Relaxed structures from a DFT study of interstitial H near the interface of pseudomorphic Ge on Si(001)

They can include metastable forms and reference structures, such as a clean host or a free molecule. Learned potentials proposed many of the starting structures, and made any amorphous part.

A periodic cell (Ge120HSi120, net moment 1 μB), relaxed in r2SCAN:
241
Lattice="12.174 0 0 0 12.174 0 0 0 33.8162" pbc="T T T"
Ge 7.914 0.612 0.711
Ge 11.567 1.83 0.711
Ge 3.044 3.047 0.711
Ge 6.696 4.264 0.711
Ge 10.348 5.482 0.711
Ge 1.825 6.7 0.711
Ge 5.477 7.917 0.711
Ge 9.129 9.133 0.711
Ge 0.608 10.351 0.711
Ge 4.261 11.568 0.712
Ge -0.001 0.003 2.173
Ge 3.652 1.22 2.173
Ge 7.304 2.438 2.173
Ge 10.956 3.656 2.172
Ge 2.433 4.873 2.172
Ge 6.085 6.09 2.172
Ge 9.737 7.307 2.173
Ge 1.215 8.525 2.174
Ge 4.867 9.742 2.174
Ge 8.52 10.959 2.173
Ge 1.825 0.611 3.631
Ge 5.478 1.829 3.63
Ge 9.13 3.047 3.63
Ge 0.608 4.264 3.63
Ge 4.258 5.482 3.63
Ge 7.91 6.698 3.63
Ge 11.562 7.916 3.63
Ge 3.04 9.133 3.631
Ge 6.693 10.351 3.63
Ge 10.347 11.567 3.629
Ge 6.084 0.003 5.089
Ge 9.738 1.219 5.085
Ge 1.216 2.438 5.088
Ge 4.867 3.656 5.086
Ge 8.519 4.872 5.087
Ge 12.171 6.089 5.087
Ge 3.648 7.306 5.089
Ge 7.3 8.524 5.087
Ge 10.953 9.742 5.088
Ge 2.432 10.959 5.09
Ge 7.911 0.612 6.548
Ge 11.562 1.826 6.548
Ge 6.691 4.266 6.548
Ge 10.345 5.48 6.549
Ge 1.822 6.698 6.55
Ge 5.474 7.917 6.549
Ge 9.126 9.133 6.548
Ge 3.042 3.046 6.55
Ge 0.605 10.349 6.55
Ge 4.258 11.568 6.551
Ge 12.171 0.002 8.008
Ge 3.649 1.22 8.008
Ge 7.298 2.438 8.002
Ge 10.951 3.651 8.004
Ge 2.431 4.872 8.006
Ge 6.083 6.091 8.006
Ge 9.733 7.305 8.005
Ge 1.211 8.523 8.009
Ge 4.864 9.741 8.009
Ge 8.517 10.959 8.005
Ge 1.822 0.611 9.474
Ge 5.474 1.829 9.472
Ge 9.12 3.048 9.467
Ge 0.602 4.258 9.467
Ge 4.256 5.485 9.469
Ge 7.911 6.695 9.47
Ge 11.558 7.914 9.47
Ge 3.038 9.133 9.472
Ge 6.693 10.351 9.47
Ge 10.342 11.566 9.471
Ge 6.081 0.002 10.928
Ge 9.726 1.221 10.921
Ge 1.213 2.438 10.93
Ge 4.866 3.659 10.923
Ge 8.512 4.868 10.931
Ge 12.163 6.082 10.921
Ge 3.646 7.307 10.93
Ge 7.305 8.522 10.922
Ge 10.946 9.74 10.929
Ge 2.431 10.959 10.93
Ge 7.904 0.61 12.4
Ge 11.548 1.831 12.386
Ge 3.042 3.053 12.39
Ge 6.686 4.256 12.399
Ge 10.34 5.477 12.392
Ge 1.813 6.689 12.384
Ge 5.482 7.913 12.385
Ge 9.12 9.136 12.399
Ge 0.601 10.35 12.392
Ge 4.257 11.567 12.399
Ge 12.15 0.006 13.838
Ge 3.666 1.236 13.843
Ge 6.082 6.089 13.848
Ge 9.736 7.305 13.847
Ge 1.204 8.512 13.837
Ge 4.892 9.738 13.843
Ge 7.287 2.428 13.862
Ge 10.948 3.652 13.853
Ge 2.429 4.874 13.852
Ge 8.502 10.96 13.861
Ge 1.816 0.628 15.272
Ge 9.118 3.041 15.317
Ge 0.604 4.258 15.316
Ge 4.258 5.486 15.313
Ge 7.91 6.699 15.309
Ge 11.557 7.92 15.313
Ge 3.049 9.117 15.27
Ge 10.334 11.563 15.319
Ge 5.481 1.78 15.352
Ge 6.67 10.392 15.352
Ge 2.394 10.946 16.676
Ge 9.707 1.21 16.778
Ge 1.212 2.428 16.774
Ge 4.871 3.652 16.759
Ge 8.516 4.873 16.775
Ge 12.171 6.091 16.771
Ge 3.648 7.315 16.775
Ge 7.299 8.528 16.76
Ge 10.95 9.741 16.784
Ge 5.925 12.122 16.882
Si 7.857 0.587 18.166
Si 11.547 1.825 18.177
Si 3.045 3.071 18.172
Si 6.693 4.252 18.18
Si 10.346 5.483 18.178
Si 1.819 6.709 18.179
Si 5.494 7.897 18.173
Si 9.118 9.13 18.174
Si 0.621 10.361 18.16
Si 3.937 11.46 18.423
H 2.664 11.037 19.309
Si 0.02 0.011 19.525
Si 7.317 2.428 19.529
Si 10.962 3.659 19.532
Si 2.434 4.887 19.532
Si 6.093 6.078 19.533
Si 9.743 7.312 19.532
Si 1.232 8.541 19.525
Si 8.533 10.965 19.527
Si 3.658 1.302 19.575
Si 4.923 9.68 19.576
Si 1.833 0.639 20.901
Si 5.501 1.852 20.908
Si 9.137 3.047 20.892
Si 0.612 4.268 20.897
Si 4.263 5.483 20.899
Si 7.918 6.698 20.895
Si 11.577 7.923 20.885
Si 3.063 9.119 20.902
Si 6.731 10.343 20.907
Si 10.363 11.575 20.882
Si 10.965 9.748 22.247
Si 2.448 10.966 22.238
Si 6.091 0.002 22.251
Si 9.745 1.221 22.251
Si 1.206 2.445 22.269
Si 4.876 3.665 22.267
Si 8.525 4.872 22.254
Si 0.003 6.096 22.251
Si 3.647 7.298 22.27
Si 7.319 8.519 22.267
Si 7.916 0.613 23.609
Si 11.559 1.837 23.624
Si 3.042 3.051 23.617
Si 6.701 4.273 23.622
Si 10.352 5.484 23.612
Si 1.826 6.689 23.624
Si 5.482 7.913 23.616
Si 9.145 9.133 23.617
Si 0.622 10.356 23.604
Si 4.263 11.569 23.612
Si 0.004 0.004 24.969
Si 3.656 1.222 24.971
Si 7.308 2.439 24.973
Si 10.953 3.66 24.98
Si 2.435 4.869 24.984
Si 6.095 6.096 24.982
Si 9.749 7.308 24.977
Si 1.222 8.528 24.969
Si 4.875 9.744 24.971
Si 8.527 10.961 24.971
Si 1.829 0.613 26.33
Si 5.481 1.831 26.331
Si 9.129 3.05 26.337
Si 0.609 4.261 26.339
Si 4.264 5.484 26.336
Si 7.921 6.703 26.338
Si 11.573 7.918 26.334
Si 3.048 9.135 26.33
Si 6.7 10.353 26.33
Si 10.353 11.569 26.33
Si 6.09 0.004 27.69
Si 9.742 1.221 27.691
Si 1.218 2.435 27.694
Si 4.872 3.656 27.693
Si 8.523 4.875 27.697
Si 0.004 6.091 27.695
Si 3.655 7.31 27.693
Si 7.308 8.529 27.693
Si 10.959 9.744 27.692
Si 2.437 10.96 27.689
Si 7.915 0.613 29.05
Si 0.611 10.352 29.05
Si 4.263 11.569 29.049
Si 11.567 1.828 29.053
Si 3.045 3.047 29.051
Si 6.696 4.266 29.054
Si 10.351 5.483 29.053
Si 1.83 6.7 29.053
Si 5.481 7.919 29.051
Si 9.133 9.136 29.052
Si 0.001 0.002 30.411
Si 3.654 1.22 30.41
Si 7.306 2.438 30.41
Si 10.959 3.656 30.411
Si 2.437 4.873 30.411
Si 6.087 6.092 30.411
Si 9.74 7.309 30.411
Si 1.218 8.526 30.41
Si 4.871 9.744 30.41
Si 8.523 10.961 30.411
Si 1.827 0.612 31.77
Si 5.48 1.829 31.77
Si 9.132 3.047 31.771
Si 0.61 4.264 31.771
Si 4.261 5.482 31.771
Si 7.913 6.7 31.771
Si 11.566 7.917 31.771
Si 3.044 9.135 31.77
Si 6.696 10.352 31.77
Si 10.349 11.569 31.772
Si 6.087 0.004 33.126
Si 9.74 1.221 33.126
Si 1.219 2.438 33.125
Si 4.87 3.655 33.125
Si 8.522 4.873 33.125
Si 0 6.091 33.124
Si 3.651 7.308 33.125
Si 7.303 8.525 33.125
Si 10.956 9.742 33.126
Si 2.435 10.96 33.125

A periodic cell (Ge120HSi120, net moment 1 μB), relaxed in r2SCAN:
241
Lattice="12.174 0 0 0 12.174 0 0 0 33.8162" pbc="T T T"
Ge 7.913 0.612 0.717
Ge 11.565 1.828 0.717
Ge 3.043 3.045 0.716
Ge 6.695 4.263 0.717
Ge 10.347 5.481 0.718
Ge 1.825 6.698 0.717
Ge 5.478 7.915 0.717
Ge 9.13 9.133 0.717
Ge 0.609 10.35 0.717
Ge 4.261 11.568 0.717
Ge 0 0.001 2.178
Ge 3.652 1.219 2.178
Ge 7.305 2.436 2.179
Ge 10.957 3.654 2.179
Ge 2.436 4.871 2.177
Ge 6.087 6.088 2.179
Ge 9.739 7.306 2.18
Ge 1.217 8.523 2.179
Ge 4.869 9.74 2.178
Ge 8.522 10.958 2.179
Ge 1.827 0.606 3.633
Ge 5.48 1.824 3.633
Ge 9.132 3.042 3.633
Ge 0.612 4.258 3.632
Ge 4.262 5.477 3.633
Ge 7.914 6.694 3.634
Ge 11.567 7.911 3.634
Ge 3.045 9.129 3.634
Ge 6.696 10.345 3.632
Ge 10.349 11.563 3.634
Ge 9.741 1.214 5.091
Ge 1.22 2.431 5.091
Ge 4.872 3.649 5.091
Ge 8.524 4.867 5.091
Ge 0.005 6.083 5.09
Ge 3.654 7.302 5.092
Ge 7.306 8.519 5.092
Ge 10.958 9.737 5.093
Ge 2.436 10.954 5.092
Ge 6.087 12.169 5.09
Ge 7.915 0.6 6.545
Ge 11.569 1.819 6.548
Ge 3.047 3.037 6.548
Ge 6.699 4.255 6.547
Ge 10.354 5.469 6.545
Ge 1.83 6.69 6.55
Ge 5.481 7.907 6.549
Ge 9.133 9.124 6.549
Ge 0.612 10.341 6.55
Ge 4.263 11.56 6.549
Ge 3.655 1.211 8.009
Ge 7.304 2.424 8.001
Ge 10.96 3.643 8.006
Ge 2.44 4.862 8.006
Ge 6.091 6.08 8.006
Ge 9.748 7.294 8.001
Ge 1.221 8.515 8.009
Ge 4.873 9.733 8.007
Ge 8.525 10.95 8.007
Ge 0.004 12.167 8.008
Ge 1.83 0.6 9.466
Ge 5.483 1.818 9.465
Ge 9.132 3.025 9.456
Ge 0.614 4.249 9.462
Ge 4.266 5.467 9.463
Ge 7.926 6.681 9.456
Ge 11.57 7.902 9.464
Ge 3.049 9.121 9.465
Ge 6.699 10.34 9.464
Ge 10.352 11.554 9.465
Ge 9.743 1.205 10.923
Ge 1.222 2.426 10.925
Ge 4.873 3.642 10.927
Ge 8.52 4.846 10.911
Ge 0.005 6.073 10.92
Ge 3.659 7.292 10.921
Ge 7.322 8.509 10.909
Ge 10.961 9.727 10.923
Ge 2.443 10.948 10.924
Ge 6.093 12.167 10.925
Ge 7.92 0.598 12.384
Ge 11.569 1.815 12.381
Ge 3.047 3.032 12.384
Ge 6.701 4.247 12.384
Ge 10.347 5.445 12.362
Ge 1.832 6.679 12.377
Ge 5.502 7.89 12.36
Ge 9.136 9.12 12.382
Ge 0.616 10.332 12.377
Ge 4.268 11.556 12.382
Ge 3.656 1.207 13.845
Ge 7.309 2.422 13.845
Ge 10.959 3.636 13.844
Ge 2.438 4.857 13.846
Ge 6.093 6.074 13.84
Ge 9.728 7.265 13.809
Ge 1.225 8.505 13.834
Ge 4.909 9.717 13.808
Ge 8.53 10.948 13.847
Ge 0.007 12.16 13.833
Ge 1.824 0.594 15.297
Ge 5.482 1.816 15.302
Ge 9.133 3.035 15.305
Ge 0.612 4.24 15.301
Ge 4.269 5.461 15.298
Ge 7.916 6.688 15.298
Ge 11.558 7.854 15.254
Ge 3.092 9.087 15.251
Ge 6.703 10.341 15.301
Ge 10.362 11.563 15.299
Ge 10.924 9.672 16.695
Ge 2.51 10.919 16.693
Ge 9.739 1.207 16.772
Ge 1.226 2.417 16.771
Ge 4.876 3.64 16.767
Ge 8.522 4.867 16.768
Ge 0.002 6.068 16.763
Ge 3.664 7.287 16.762
Ge 7.313 8.517 16.766
Ge 6.088 12.167 16.769
Si 0.725 10.014 17.917
Si 7.907 0.619 18.175
Si 11.536 1.914 18.167
Si 3.054 3.022 18.171
Si 6.696 4.262 18.174
Si 10.335 5.514 18.171
Si 1.845 6.641 18.162
Si 5.485 7.905 18.169
Si 9.132 9.144 18.176
Si 4.265 11.549 18.177
H 0.306 11.267 18.83
Si 3.654 1.205 19.526
Si 7.3 2.443 19.535
Si 10.939 3.708 19.539
Si 2.447 4.836 19.532
Si 6.088 6.086 19.53
Si 9.73 7.327 19.532
Si 1.247 8.438 19.536
Si 4.878 9.73 19.528
Si 8.519 10.973 19.526
Si 12.053 0.355 19.8
Si 5.473 1.831 20.894
Si 9.123 3.058 20.899
Si 0.608 4.274 20.897
Si 4.262 5.48 20.893
Si 7.909 6.706 20.894
Si 11.56 7.925 20.89
Si 3.047 9.137 20.888
Si 6.697 10.356 20.893
Si 1.86 0.666 20.958
Si 10.283 11.594 20.96
Si 6.081 0.009 22.257
Si 9.705 1.25 22.296
Si 1.224 2.478 22.294
Si 4.867 3.659 22.259
Si 8.516 4.883 22.258
Si 0.001 6.102 22.255
Si 3.65 7.311 22.252
Si 7.303 8.532 22.255
Si 10.959 9.748 22.258
Si 2.428 10.958 22.256
Si 7.883 0.632 23.645
Si 11.56 1.842 23.625
Si 3.05 3.078 23.645
Si 6.69 4.274 23.619
Si 10.347 5.489 23.614
Si 1.825 6.712 23.617
Si 5.475 7.925 23.614
Si 9.128 9.141 23.616
Si 0.604 10.361 23.621
Si 4.254 11.576 23.615
Si 12.169 0.014 24.982
Si 3.648 1.23 24.98
Si 7.284 2.456 24.997
Si 10.952 3.667 24.983
Si 2.437 4.899 24.995
Si 6.082 6.101 24.977
Si 9.737 7.315 24.977
Si 1.215 8.535 24.979
Si 4.865 9.751 24.976
Si 8.516 10.968 24.978
Si 1.822 0.621 26.339
Si 9.124 3.057 26.341
Si 0.606 4.276 26.342
Si 4.261 5.501 26.349
Si 7.91 6.707 26.335
Si 11.562 7.924 26.337
Si 3.041 9.144 26.338
Si 6.691 10.357 26.337
Si 10.342 11.576 26.337
Si 5.464 1.841 26.35
Si 6.083 0.01 27.699
Si 9.735 1.228 27.697
Si 1.214 2.447 27.698
Si 4.859 3.667 27.706
Si 8.516 4.882 27.699
Si 12.17 6.1 27.7
Si 3.651 7.323 27.706
Si 7.301 8.532 27.698
Si 10.953 9.749 27.697
Si 2.432 10.968 27.698
Si 7.91 0.617 29.057
Si 11.562 1.835 29.056
Si 3.036 3.055 29.062
Si 6.691 4.271 29.059
Si 10.344 5.488 29.058
Si 1.823 6.707 29.059
Si 5.478 7.926 29.063
Si 9.128 9.139 29.056
Si 0.606 10.357 29.056
Si 4.258 11.574 29.058
Si 12.171 0.008 30.416
Si 3.649 1.226 30.417
Si 7.301 2.443 30.416
Si 10.953 3.66 30.416
Si 2.429 4.88 30.42
Si 6.084 6.096 30.419
Si 9.736 7.313 30.418
Si 1.214 8.532 30.418
Si 4.869 9.75 30.42
Si 8.52 10.964 30.416
Si 1.824 0.615 31.776
Si 5.477 1.832 31.776
Si 9.128 3.049 31.776
Si 0.604 4.268 31.778
Si 4.258 5.484 31.777
Si 7.911 6.702 31.778
Si 11.563 7.92 31.777
Si 3.042 9.137 31.777
Si 6.695 10.355 31.778
Si 10.347 11.571 31.776
Si 6.086 0.006 33.132
Si 9.738 1.222 33.131
Si 1.216 2.44 33.131
Si 4.868 3.657 33.131
Si 8.52 4.875 33.131
Si 12.171 6.093 33.132
Si 3.65 7.31 33.132
Si 7.303 8.527 33.132
Si 10.955 9.745 33.131
Si 2.433 10.962 33.131

A periodic cell (Ge120HSi120, charge +1), relaxed in r2SCAN:
241
Lattice="12.174 0 0 0 12.174 0 0 0 33.8162" pbc="T T T"
Ge 7.913 0.609 0.72
Ge 11.565 1.826 0.72
Ge 3.043 3.043 0.72
Ge 6.695 4.261 0.72
Ge 10.347 5.478 0.72
Ge 1.825 6.696 0.72
Ge 5.477 7.913 0.72
Ge 9.13 9.13 0.72
Ge 0.608 10.348 0.72
Ge 4.26 11.565 0.72
Ge -0.001 0 2.182
Ge 3.651 1.218 2.181
Ge 7.304 2.435 2.181
Ge 10.956 3.653 2.181
Ge 2.434 4.87 2.181
Ge 6.086 6.087 2.181
Ge 9.738 7.305 2.181
Ge 1.217 8.522 2.181
Ge 4.869 9.74 2.181
Ge 8.521 10.957 2.181
Ge 1.825 0.611 3.636
Ge 5.477 1.828 3.635
Ge 9.129 3.045 3.635
Ge 0.607 4.263 3.635
Ge 4.259 5.481 3.635
Ge 7.912 6.698 3.635
Ge 11.564 7.915 3.635
Ge 3.042 9.133 3.635
Ge 6.695 10.351 3.635
Ge 10.347 11.567 3.636
Ge 6.086 0.003 5.093
Ge 9.738 1.22 5.093
Ge 1.214 2.438 5.092
Ge 4.868 3.655 5.092
Ge 8.52 4.872 5.092
Ge 12.172 6.09 5.092
Ge 3.651 7.307 5.092
Ge 7.304 8.525 5.092
Ge 10.955 9.742 5.093
Ge 2.434 10.959 5.093
Ge 7.911 0.613 6.549
Ge 11.563 1.83 6.549
Ge 3.04 3.049 6.547
Ge 6.693 4.265 6.548
Ge 10.345 5.483 6.548
Ge 1.824 6.701 6.548
Ge 5.477 7.919 6.547
Ge 9.129 9.134 6.549
Ge 0.607 10.352 6.549
Ge 4.259 11.57 6.549
Ge 12.172 0.005 8.007
Ge 3.648 1.224 8.003
Ge 7.301 2.44 8.006
Ge 10.953 3.658 8.005
Ge 2.433 4.876 8.005
Ge 6.087 6.094 8.003
Ge 9.737 7.309 8.007
Ge 1.216 8.527 8.007
Ge 4.868 9.744 8.006
Ge 8.519 10.961 8.006
Ge 1.824 0.617 9.462
Ge 5.471 1.835 9.459
Ge 9.126 3.052 9.462
Ge 0.605 4.269 9.46
Ge 4.26 5.49 9.458
Ge 7.91 6.701 9.464
Ge 11.563 7.919 9.463
Ge 3.041 9.138 9.462
Ge 6.694 10.353 9.463
Ge 10.344 11.572 9.463
Ge 6.077 0.007 10.914
Ge 9.734 1.226 10.918
Ge 1.215 2.445 10.918
Ge 4.871 3.667 10.914
Ge 8.519 4.876 10.924
Ge 12.17 6.093 10.921
Ge 3.652 7.313 10.92
Ge 7.302 8.526 10.923
Ge 10.951 9.745 10.919
Ge 2.434 10.965 10.92
Ge 7.899 0.626 12.366
Ge 11.56 1.841 12.372
Ge 3.043 3.066 12.367
Ge 6.692 4.269 12.381
Ge 10.346 5.485 12.38
Ge 1.825 6.7 12.374
Ge 5.476 7.919 12.381
Ge 9.128 9.135 12.38
Ge 0.604 10.358 12.372
Ge 4.258 11.57 12.38
Ge 12.168 0.012 13.826
Ge 3.667 1.244 13.816
Ge 7.3 2.443 13.839
Ge 10.953 3.66 13.841
Ge 2.434 4.881 13.839
Ge 6.086 6.095 13.842
Ge 9.734 7.308 13.842
Ge 1.214 8.53 13.825
Ge 4.869 9.744 13.843
Ge 8.493 10.968 13.816
Ge 1.826 0.663 15.255
Ge 5.477 1.834 15.3
Ge 9.124 3.058 15.294
Ge 0.606 4.278 15.293
Ge 4.26 5.483 15.298
Ge 7.911 6.701 15.3
Ge 11.573 7.917 15.287
Ge 3.034 9.124 15.288
Ge 6.692 10.353 15.302
Ge 10.312 11.609 15.256
Ge 10.882 9.755 16.697
Ge 2.484 11.011 16.697
Ge 6.084 0.004 16.765
Ge 9.723 1.234 16.761
Ge 1.216 2.455 16.762
Ge 4.871 3.658 16.765
Ge 8.514 4.876 16.765
Ge 12.158 6.094 16.768
Ge 3.664 7.313 16.767
Ge 7.305 8.525 16.765
Si 0.499 10.674 17.923
Si 7.907 0.615 18.172
Si 11.548 1.87 18.156
Si 3.054 3.018 18.167
Si 6.696 4.259 18.174
Si 10.338 5.483 18.171
Si 1.855 6.609 18.151
Si 5.489 7.904 18.176
Si 9.122 9.141 18.182
Si 4.266 11.563 18.181
H 0.919 9.408 18.795
Si 3.662 1.208 19.535
Si 7.303 2.436 19.533
Si 10.947 3.671 19.538
Si 2.453 4.818 19.548
Si 6.092 6.079 19.534
Si 9.733 7.303 19.524
Si 4.879 9.727 19.523
Si 8.511 10.964 19.53
Si 12.147 0.076 19.558
Si 1.32 8.214 19.759
Si 1.839 0.606 20.897
Si 5.484 1.821 20.899
Si 9.128 3.04 20.897
Si 0.608 4.245 20.901
Si 4.273 5.464 20.902
Si 7.914 6.693 20.898
Si 6.694 10.346 20.898
Si 10.334 11.56 20.897
Si 11.518 7.87 20.955
Si 3.106 9.122 20.955
Si 9.738 1.215 22.262
Si 1.218 2.423 22.267
Si 4.875 3.641 22.265
Si 8.522 4.864 22.26
Si 0 6.047 22.295
Si 3.677 7.271 22.294
Si 7.307 8.518 22.258
Si 10.961 9.745 22.27
Si 2.428 10.955 22.271
Si 6.087 12.17 22.26
Si 7.913 0.602 23.622
Si 11.564 1.816 23.624
Si 3.046 3.037 23.623
Si 6.699 4.254 23.624
Si 10.338 5.458 23.64
Si 1.83 6.685 23.636
Si 5.498 7.903 23.64
Si 9.13 9.126 23.622
Si 0.61 10.341 23.633
Si 4.264 11.562 23.622
Si 3.653 1.212 24.984
Si 7.307 2.428 24.983
Si 10.956 3.636 24.993
Si 2.438 4.857 24.991
Si 6.096 6.074 24.993
Si 9.741 7.299 24.984
Si 1.219 8.514 24.99
Si 4.87 9.734 24.984
Si 8.523 10.952 24.983
Si -0.001 12.169 24.989
Si 1.827 0.604 26.345
Si 5.48 1.821 26.342
Si 9.129 3.033 26.349
Si 0.609 4.253 26.347
Si 4.264 5.472 26.347
Si 7.919 6.69 26.349
Si 11.565 7.907 26.346
Si 3.046 9.126 26.345
Si 6.697 10.344 26.343
Si 10.347 11.559 26.345
Si 9.739 1.209 27.707
Si 1.219 2.428 27.706
Si 4.872 3.646 27.704
Si 8.526 4.863 27.706
Si 0.001 6.081 27.704
Si 3.654 7.299 27.704
Si 7.305 8.518 27.703
Si 10.957 9.734 27.704
Si 2.436 10.952 27.704
Si 6.088 12.17 27.703
Si 7.912 0.604 29.064
Si 11.566 1.821 29.064
Si 3.045 3.039 29.063
Si 6.697 4.257 29.063
Si 10.35 5.473 29.065
Si 1.827 6.692 29.062
Si 5.479 7.91 29.062
Si 9.13 9.127 29.063
Si 0.609 10.344 29.062
Si 4.262 11.562 29.062
Si 3.653 1.214 30.422
Si 7.305 2.431 30.422
Si 10.958 3.648 30.423
Si 2.436 4.866 30.421
Si 6.088 6.084 30.421
Si 9.739 7.301 30.421
Si 1.218 8.518 30.421
Si 4.87 9.736 30.421
Si 8.522 10.952 30.423
Si 0.001 12.17 30.422
Si 1.827 0.606 31.781
Si 5.479 1.824 31.781
Si 9.131 3.041 31.781
Si 0.61 4.258 31.781
Si 4.261 5.476 31.781
Si 7.913 6.694 31.781
Si 11.565 7.911 31.781
Si 3.043 9.128 31.781
Si 6.695 10.345 31.782
Si 10.348 11.563 31.781
Si 9.739 1.216 33.135
Si 1.218 2.433 33.135
Si 4.869 3.651 33.135
Si 8.522 4.868 33.135
Si 0 6.085 33.135
Si 3.652 7.303 33.135
Si 7.304 8.52 33.135
Si 10.957 9.737 33.135
Si 2.435 10.955 33.135
Si 6.087 12.172 33.135
